Relaxed structures from a DFT study of Ru(dmbd)(CO)3 adsorbed on Ru(0001) precovered with 7.5 O per nm²

They can include metastable forms and reference structures, such as a clean host or a free molecule. Learned potentials proposed many of the starting structures, and made any amorphous part.

A slab (C9H10O15Ru101), relaxed in rev-vdW-DF2 with the first 50 atoms held:
135
Lattice="13.5531 0 0 -6.7765 11.7373 0 0 0 27.5" pbc="T T F"
Ru 0 1.565 6
Ru 2.711 1.565 6
Ru 5.421 1.565 6
Ru 8.132 1.565 6
Ru 10.842 1.565 6
Ru -1.355 3.912 6
Ru 1.355 3.912 6
Ru 4.066 3.912 6
Ru 6.777 3.912 6
Ru 9.487 3.912 6
Ru -2.711 6.26 6
Ru 0 6.26 6
Ru 2.711 6.26 6
Ru 5.421 6.26 6
Ru 8.132 6.26 6
Ru -4.066 8.607 6
Ru -1.355 8.607 6
Ru 1.355 8.607 6
Ru 4.066 8.607 6
Ru 6.776 8.607 6
Ru -5.421 10.955 6
Ru -2.711 10.955 6
Ru 0 10.955 6
Ru 2.711 10.955 6
Ru 5.421 10.955 6
Ru 1.355 0.782 8.138
Ru 4.066 0.782 8.138
Ru 6.777 0.782 8.138
Ru 9.487 0.782 8.138
Ru 12.198 0.782 8.138
Ru 0 3.13 8.138
Ru 2.711 3.13 8.138
Ru 5.421 3.13 8.138
Ru 8.132 3.13 8.138
Ru 10.843 3.13 8.138
Ru -1.355 5.477 8.138
Ru 1.355 5.477 8.138
Ru 4.066 5.477 8.138
Ru 6.777 5.477 8.138
Ru 9.487 5.477 8.138
Ru -2.711 7.825 8.138
Ru 0 7.825 8.138
Ru 2.711 7.825 8.138
Ru 5.421 7.825 8.138
Ru 8.132 7.825 8.138
Ru -4.066 10.172 8.138
Ru -1.355 10.172 8.138
Ru 1.355 10.172 8.138
Ru 4.066 10.172 8.138
Ru 6.777 10.172 8.138
Ru 2.704 1.566 10.247
Ru 0.004 6.258 10.245
Ru -4.063 8.62 10.237
Ru -1.33 8.599 10.245
Ru 10.841 1.546 10.279
Ru 0.006 1.556 10.269
Ru 5.422 1.558 10.282
Ru 8.16 1.576 10.258
Ru -1.357 3.919 10.257
Ru 1.355 3.913 10.322
Ru 4.056 3.917 10.288
Ru 6.792 3.913 10.253
Ru 9.481 3.922 10.318
Ru -2.699 6.243 10.271
Ru 8.138 6.249 10.272
Ru 2.717 6.259 10.257
Ru 5.431 6.259 10.255
Ru 1.349 8.592 10.3
Ru 4.073 8.606 10.256
Ru 6.779 8.601 10.272
Ru -5.409 10.971 10.311
Ru -2.721 10.951 10.284
Ru 0.015 10.951 10.257
Ru 2.716 10.972 10.273
Ru 5.421 10.96 10.318
Ru -2.721 7.832 12.321
Ru 6.698 0.737 12.426
Ru 1.356 0.777 12.414
Ru 4.16 0.751 12.415
Ru 8.133 3.137 12.421
Ru 10.818 3.149 12.437
Ru 0.004 3.151 12.45
Ru 2.74 3.173 12.377
Ru 5.403 3.157 12.352
Ru 1.384 5.45 12.433
Ru -1.396 5.468 12.406
Ru 6.798 5.5 12.399
Ru 5.447 7.827 12.393
Ru 8.164 7.828 12.385
Ru 1.342 10.116 12.375
Ru -4.062 10.177 12.445
Ru 4.077 10.171 12.415
Ru 6.77 10.153 12.368
Ru -1.332 10.252 12.421
Ru 12.22 0.738 12.46
Ru 9.481 0.775 12.478
Ru 4.015 5.427 12.453
Ru 9.491 5.505 12.453
Ru 2.679 7.814 12.461
Ru -0.019 7.897 12.476
O 2.779 1.633 13.585
O 8.065 1.568 13.64
O 6.73 3.909 13.624
O -0.015 6.266 13.626
O 5.458 6.265 13.631
O 4.115 8.631 13.639
O 2.643 10.866 13.643
O 0.039 1.522 13.678
O 10.856 1.57 13.678
O -1.394 3.948 13.683
O 2.688 6.23 13.713
O 5.437 0.005 13.816
C -1.447 8.675 13.774
C 7.767 8.799 14.176
O 6.845 9.515 14.55
Ru -3.937 8.402 14.577
C -3.896 10.436 14.582
C 9.353 5.25 14.713
H 9.979 4.354 14.807
H 8.293 5.009 14.825
O -1.721 8.667 14.979
H -1.595 5.95 15.331
O -3.85 11.289 15.38
H 6.974 6.445 15.496
C 9.825 6.324 15.586
C -2.329 6.131 16.126
C 8.886 7.195 16.276
C 7.425 6.854 16.408
H -2.358 5.216 16.745
H -1.968 6.951 16.75
H 6.841 7.733 16.712
C -4.169 8.416 16.792
H -3.13 8.544 17.096
H 7.321 6.089 17.195
H -4.874 9.125 17.227

A slab (C9H10O15Ru101), relaxed in rev-vdW-DF2 with the first 50 atoms held:
135
Lattice="13.5531 0 0 -6.7765 11.7373 0 0 0 30" pbc="T T F"
Ru 0 1.565 6
Ru 2.711 1.565 6
Ru 5.421 1.565 6
Ru 8.132 1.565 6
Ru 10.842 1.565 6
Ru -1.355 3.912 6
Ru 1.355 3.912 6
Ru 4.066 3.912 6
Ru 6.777 3.912 6
Ru 9.487 3.912 6
Ru -2.711 6.26 6
Ru 0 6.26 6
Ru 2.711 6.26 6
Ru 5.421 6.26 6
Ru 8.132 6.26 6
Ru -4.066 8.607 6
Ru -1.355 8.607 6
Ru 1.355 8.607 6
Ru 4.066 8.607 6
Ru 6.776 8.607 6
Ru -5.421 10.955 6
Ru -2.711 10.955 6
Ru 0 10.955 6
Ru 2.711 10.955 6
Ru 5.421 10.955 6
Ru 1.355 0.782 8.138
Ru 4.066 0.782 8.138
Ru 6.777 0.782 8.138
Ru 9.487 0.782 8.138
Ru 12.198 0.782 8.138
Ru 0 3.13 8.138
Ru 2.711 3.13 8.138
Ru 5.421 3.13 8.138
Ru 8.132 3.13 8.138
Ru 10.843 3.13 8.138
Ru -1.355 5.477 8.138
Ru 1.355 5.477 8.138
Ru 4.066 5.477 8.138
Ru 6.777 5.477 8.138
Ru 9.487 5.477 8.138
Ru -2.711 7.825 8.138
Ru 0 7.825 8.138
Ru 2.711 7.825 8.138
Ru 5.421 7.825 8.138
Ru 8.132 7.825 8.138
Ru -4.066 10.172 8.138
Ru -1.355 10.172 8.138
Ru 1.355 10.172 8.138
Ru 4.066 10.172 8.138
Ru 6.777 10.172 8.138
Ru 5.417 1.549 10.279
Ru 0.019 1.561 10.297
Ru 2.707 1.574 10.256
Ru 8.149 1.579 10.276
Ru 10.833 1.566 10.285
Ru -1.355 3.903 10.291
Ru 1.372 3.92 10.251
Ru 4.053 3.895 10.299
Ru 6.789 3.908 10.277
Ru 9.481 3.906 10.25
Ru 8.126 6.246 10.287
Ru -2.71 6.278 10.299
Ru 0.016 6.26 10.259
Ru 2.697 6.251 10.301
Ru 5.434 6.268 10.259
Ru -4.058 8.6 10.255
Ru -1.344 8.596 10.254
Ru 1.346 8.598 10.303
Ru 4.081 8.614 10.263
Ru 6.767 8.599 10.299
Ru -2.72 10.946 10.314
Ru 5.41 10.949 10.282
Ru -5.42 10.959 10.259
Ru -0.008 10.955 10.286
Ru 2.72 10.954 10.266
Ru 12.19 0.839 12.334
Ru 4.15 0.74 12.4
Ru 6.692 0.733 12.401
Ru 1.326 0.755 12.424
Ru 9.506 0.773 12.43
Ru -0.073 3.068 12.403
Ru 5.389 3.11 12.364
Ru 10.941 3.113 12.403
Ru 2.753 3.156 12.441
Ru 4.017 5.443 12.38
Ru -1.381 5.48 12.37
Ru 6.773 5.514 12.441
Ru 9.526 5.49 12.374
Ru -2.761 7.806 12.426
Ru 0.059 7.835 12.443
Ru 2.66 7.792 12.387
Ru 8.112 7.764 12.384
Ru -4.102 10.147 12.442
Ru 1.313 10.143 12.374
Ru 4.111 10.18 12.444
Ru 6.714 10.169 12.38
Ru -1.347 10.261 12.394
Ru 8.142 3.13 12.474
Ru 1.398 5.494 12.468
Ru 5.462 7.844 12.451
O 2.809 1.525 13.605
O 8.066 1.481 13.619
O 1.278 3.845 13.621
O 6.688 3.908 13.627
O 9.651 3.973 13.634
O -0.067 6.221 13.647
O 5.346 6.238 13.639
O 4.018 8.569 13.625
O -1.343 8.701 13.591
O 2.675 10.907 13.616
O -4.146 8.525 13.672
O -5.54 10.923 13.658
O 11.764 2.449 16.132
C -1.525 2.725 17.221
O 1.695 4.302 18.576
C 0.64 3.868 18.754
Ru -1.091 3.096 19.055
H 12.55 0.339 19.194
C -1.942 4.808 19.215
H 0.75 0.855 19.27
O -2.482 5.821 19.336
H 10.707 1.014 19.506
C -0.285 1.091 19.526
C 10.76 2.006 19.957
H 9.792 2.504 20.045
C -0.498 1.806 20.761
C 11.727 2.288 20.99
H 1.6 2.009 21.191
C 0.637 2.056 21.716
H 10.482 3.729 21.99
H 0.566 3.026 22.224
C 11.348 3.089 22.205
H 0.646 1.27 22.491
H -1.389 3.723 22.574
H 11.055 2.407 23.021
